Relaxed structures: Ir2AuTe4

In Ir2AuTe4, one Te atom in 32 was replaced by P, Br or I. All runs used one cell of 56 atoms, in which the atoms and the lattice relaxed.

Ir2AuTe4 (Fd-3m), relaxed in HSE06:
{"group": "Fd-3m", "origin": 2, "cell": {"a": 11.214}, "sites": [["Au", "8a", 0.125, 0.125, 0.125], ["Ir", "16d", 0, 0, 0.5], ["Te", "32e", 0.0149, 0.0149, 0.7351]]}

P substituting for Te in Ir2AuTe4 (Fd-3m), 1 in 32, relaxed in r2SCAN:
{"group": "R3m", "cell": {"a": 15.821, "c": 19.507}, "sites": [["Au", "3a", 0, 0, 0.2227], ["Au", "3a", 0, 0, 0.4989], ["Au", "9b", 0.0021, 0.501, 0.5032], ["Au", "9b", 0.1668, 0.3336, 0.5823], ["Ir", "3a", 0, 0, 0.8752], ["Ir", "9b", 0.0013, 0.5007, 0.876], ["Ir", "9b", 0.0785, 0.157, 0.0471], ["Ir", "9b", 0.1663, 0.0832, 0.7072], ["Ir", "18c", 0.0825, 0.4145, 0.0419], ["P", "3a", 0, 0, 0.1012], ["Te", "3a", 0, 0, 0.6378], ["Te", "9b", 0.0004, 0.5002, 0.1101], ["Te", "9b", 0.0038, 0.5019, 0.641], ["Te", "9b", 0.0736, 0.1473, 0.7866], ["Te", "9b", 0.091, 0.182, 0.2964], ["Te", "9b", 0.1471, 0.0736, 0.9637], ["Te", "9b", 0.1871, 0.0935, 0.4542], ["Te", "18c", 0.0173, 0.2565, 0.1219], ["Te", "18c", 0.0921, 0.4067, 0.2963]]}

P substituting for Te in Ir2AuTe4 (Fd-3m), 1 in 32, relaxed in PBEsol:
{"group": "R3m", "cell": {"a": 15.703, "c": 19.381}, "sites": [["Au", "3a", 0, 0, 0.2253], ["Au", "3a", 0, 0, 0.4988], ["Au", "9b", 0.0024, 0.5012, 0.5033], ["Au", "9b", 0.1669, 0.3339, 0.5821], ["Ir", "3a", 0, 0, 0.8752], ["Ir", "9b", 0.0013, 0.5007, 0.8759], ["Ir", "9b", 0.0783, 0.1567, 0.0475], ["Ir", "9b", 0.1663, 0.0831, 0.707], ["Ir", "18c", 0.0826, 0.4145, 0.0418], ["P", "3a", 0, 0, 0.1028], ["Te", "3a", 0, 0, 0.6375], ["Te", "9b", 0.0004, 0.5002, 0.1099], ["Te", "9b", 0.0047, 0.5023, 0.6411], ["Te", "9b", 0.0736, 0.1472, 0.7865], ["Te", "9b", 0.0909, 0.1818, 0.2963], ["Te", "9b", 0.1471, 0.0736, 0.9637], ["Te", "9b", 0.187, 0.0935, 0.4541], ["Te", "18c", 0.0171, 0.2566, 0.1219], ["Te", "18c", 0.092, 0.4067, 0.2961]]}

P substituting for Te in Ir2AuTe4 (Fd-3m), 1 in 32, relaxed in HSE06:
{"group": "R3m", "cell": {"a": 15.77, "c": 19.448}, "sites": [["Au", "3a", 0, 0, 0.2243], ["Au", "3a", 0, 0, 0.4988], ["Au", "9b", 0.0023, 0.5012, 0.5031], ["Au", "9b", 0.167, 0.334, 0.5823], ["Ir", "3a", 0, 0, 0.8756], ["Ir", "9b", 0.0009, 0.5004, 0.8759], ["Ir", "9b", 0.0789, 0.1578, 0.0472], ["Ir", "9b", 0.1662, 0.0831, 0.7072], ["Ir", "18c", 0.0824, 0.4145, 0.0418], ["P", "3a", 0, 0, 0.1009], ["Te", "3a", 0, 0, 0.6382], ["Te", "9b", 0.0003, 0.5002, 0.1094], ["Te", "9b", 0.0038, 0.5019, 0.6415], ["Te", "9b", 0.0731, 0.1462, 0.7865], ["Te", "9b", 0.0918, 0.1835, 0.2964], ["Te", "9b", 0.1462, 0.0731, 0.9644], ["Te", "9b", 0.1878, 0.0939, 0.4537], ["Te", "18c", 0.0181, 0.2573, 0.1217], ["Te", "18c", 0.0925, 0.4065, 0.2964]]}

Br substituting for Te in Ir2AuTe4 (Fd-3m), 1 in 32, relaxed in r2SCAN:
{"group": "R3m", "cell": {"a": 15.892, "c": 19.552}, "sites": [["Au", "3a", 0, 0, 0.2702], ["Au", "3a", 0, 0, 0.4999], ["Au", "9b", 0.0008, 0.5004, 0.501], ["Au", "9b", 0.1668, 0.3336, 0.5826], ["Br", "3a", 0, 0, 0.1108], ["Ir", "3a", 0, 0, 0.873], ["Ir", "9b", 0.084, 0.168, 0.039], ["Ir", "9b", 0.1668, 0.0834, 0.708], ["Ir", "9b", 0.1674, 0.3349, 0.2079], ["Ir", "18c", 0.0001, 0.2509, 0.3752], ["Te", "3a", 0, 0, 0.639], ["Te", "9b", 0.0019, 0.5009, 0.6404], ["Te", "9b", 0.0739, 0.1479, 0.7863], ["Te", "9b", 0.0943, 0.1887, 0.2967], ["Te", "9b", 0.1477, 0.0738, 0.9614], ["Te", "9b", 0.1668, 0.3336, 0.4439], ["Te", "9b", 0.1858, 0.0929, 0.4532], ["Te", "18c", 0.0189, 0.2582, 0.1199], ["Te", "18c", 0.093, 0.4076, 0.296]]}

Br substituting for Te in Ir2AuTe4 (Fd-3m), 1 in 32, relaxed in PBEsol:
{"group": "R3m", "cell": {"a": 15.777, "c": 19.409}, "sites": [["Au", "3a", 0, 0, 0.2657], ["Au", "3a", 0, 0, 0.5], ["Au", "9b", 0.0007, 0.5003, 0.5012], ["Au", "9b", 0.1668, 0.3336, 0.5827], ["Br", "3a", 0, 0, 0.1097], ["Ir", "3a", 0, 0, 0.8731], ["Ir", "9b", 0.0836, 0.1672, 0.0396], ["Ir", "9b", 0.1668, 0.0834, 0.7081], ["Ir", "9b", 0.1675, 0.3351, 0.208], ["Ir", "18c", 0, 0.2507, 0.3752], ["Te", "3a", 0, 0, 0.639], ["Te", "9b", 0.002, 0.501, 0.6405], ["Te", "9b", 0.074, 0.148, 0.7864], ["Te", "9b", 0.0942, 0.1885, 0.2964], ["Te", "9b", 0.1476, 0.0738, 0.9616], ["Te", "9b", 0.1668, 0.3335, 0.4439], ["Te", "9b", 0.1855, 0.0928, 0.4532], ["Te", "18c", 0.0189, 0.2582, 0.1201], ["Te", "18c", 0.0929, 0.4076, 0.2961]]}

Br substituting for Te in Ir2AuTe4 (Fd-3m), 1 in 32, relaxed in HSE06:
{"group": "R3m", "cell": {"a": 15.836, "c": 19.51}, "sites": [["Au", "3a", 0, 0, 0.2704], ["Au", "3a", 0, 0, 0.4996], ["Au", "9b", 0.0008, 0.5004, 0.5012], ["Au", "9b", 0.1667, 0.3335, 0.5824], ["Br", "3a", 0, 0, 0.1084], ["Ir", "3a", 0, 0, 0.8729], ["Ir", "9b", 0.0833, 0.1667, 0.0396], ["Ir", "9b", 0.1668, 0.0834, 0.7078], ["Ir", "9b", 0.1672, 0.3344, 0.2079], ["Ir", "18c", 0.0823, 0.4155, 0.0419], ["Te", "3a", 0, 0, 0.6394], ["Te", "9b", 0.0026, 0.5013, 0.6412], ["Te", "9b", 0.0735, 0.147, 0.786], ["Te", "9b", 0.0948, 0.1896, 0.2972], ["Te", "9b", 0.147, 0.0735, 0.9612], ["Te", "9b", 0.1668, 0.3336, 0.4431], ["Te", "9b", 0.1869, 0.0935, 0.4531], ["Te", "18c", 0.0196, 0.2586, 0.1198], ["Te", "18c", 0.0934, 0.4072, 0.2961]]}

I substituting for Te in Ir2AuTe4 (Fd-3m), 1 in 32, relaxed in r2SCAN:
{"group": "R3m", "cell": {"a": 15.919, "c": 19.539}, "sites": [["Au", "3a", 0, 0, 0.2685], ["Au", "3a", 0, 0, 0.4999], ["Au", "9b", 0.0001, 0.5, 0.2495], ["Au", "9b", 0.0003, 0.5001, 0.5], ["I", "3a", 0, 0, 0.114], ["Ir", "3a", 0, 0, 0.8736], ["Ir", "9b", 0.0844, 0.1688, 0.0394], ["Ir", "9b", 0.1667, 0.0833, 0.7081], ["Ir", "9b", 0.1673, 0.3346, 0.2078], ["Ir", "18c", 0.0004, 0.2507, 0.3751], ["Te", "3a", 0, 0, 0.6391], ["Te", "9b", 0.0005, 0.5002, 0.6397], ["Te", "9b", 0.0739, 0.1477, 0.7864], ["Te", "9b", 0.0943, 0.1886, 0.2968], ["Te", "9b", 0.1479, 0.0739, 0.9615], ["Te", "9b", 0.1669, 0.3337, 0.4439], ["Te", "9b", 0.1857, 0.0928, 0.4532], ["Te", "18c", 0.0193, 0.2595, 0.1198], ["Te", "18c", 0.0931, 0.4075, 0.2961]]}

I substituting for Te in Ir2AuTe4 (Fd-3m), 1 in 32, relaxed in PBEsol:
{"group": "R3m", "cell": {"a": 15.806, "c": 19.39}, "sites": [["Au", "3a", 0, 0, 0.263], ["Au", "3a", 0, 0, 0.5], ["Au", "9b", 0.0001, 0.5001, 0.2496], ["Au", "9b", 0.0001, 0.5001, 0.5002], ["I", "3a", 0, 0, 0.1132], ["Ir", "3a", 0, 0, 0.8738], ["Ir", "9b", 0.0841, 0.1683, 0.04], ["Ir", "9b", 0.1667, "1/12", 0.7082], ["Ir", "9b", 0.1674, 0.3347, 0.208], ["Ir", "18c", 0.0004, 0.2505, 0.3751], ["Te", "3a", 0, 0, 0.6392], ["Te", "9b", 0.0005, 0.5002, 0.6398], ["Te", "9b", 0.0739, 0.1478, 0.7866], ["Te", "9b", 0.0941, 0.1882, 0.2965], ["Te", "9b", 0.1479, 0.0739, 0.9618], ["Te", "9b", 0.1668, 0.3336, 0.4439], ["Te", "9b", 0.1854, 0.0927, 0.4532], ["Te", "18c", 0.0193, 0.2596, 0.12], ["Te", "18c", 0.0931, 0.4075, 0.2962]]}

I substituting for Te in Ir2AuTe4 (Fd-3m), 1 in 32, relaxed in HSE06:
{"group": "R3m", "cell": {"a": 15.865, "c": 19.485}, "sites": [["Au", "3a", 0, 0, 0.2667], ["Au", "3a", 0, 0, 0.4997], ["Au", "9b", 0, 0.5, 0.2494], ["Au", "9b", 0.0003, 0.5001, 0.5002], ["I", "3a", 0, 0, 0.1127], ["Ir", "3a", 0, 0, 0.8737], ["Ir", "9b", 0.084, 0.168, 0.0401], ["Ir", "9b", 0.1666, 0.0833, 0.7079], ["Ir", "9b", 0.1672, 0.3344, 0.2079], ["Ir", "18c", 0.0003, 0.2508, 0.3751], ["Te", "3a", 0, 0, 0.6395], ["Te", "9b", 0.001, 0.5005, 0.6404], ["Te", "9b", 0.0734, 0.1468, 0.7862], ["Te", "9b", 0.0946, 0.1893, 0.2971], ["Te", "9b", 0.1471, 0.0736, 0.9617], ["Te", "9b", 0.1669, 0.3337, 0.4431], ["Te", "9b", 0.1867, 0.0933, 0.453], ["Te", "18c", 0.02, 0.26, 0.1197], ["Te", "18c", 0.0935, 0.4072, 0.2963]]}
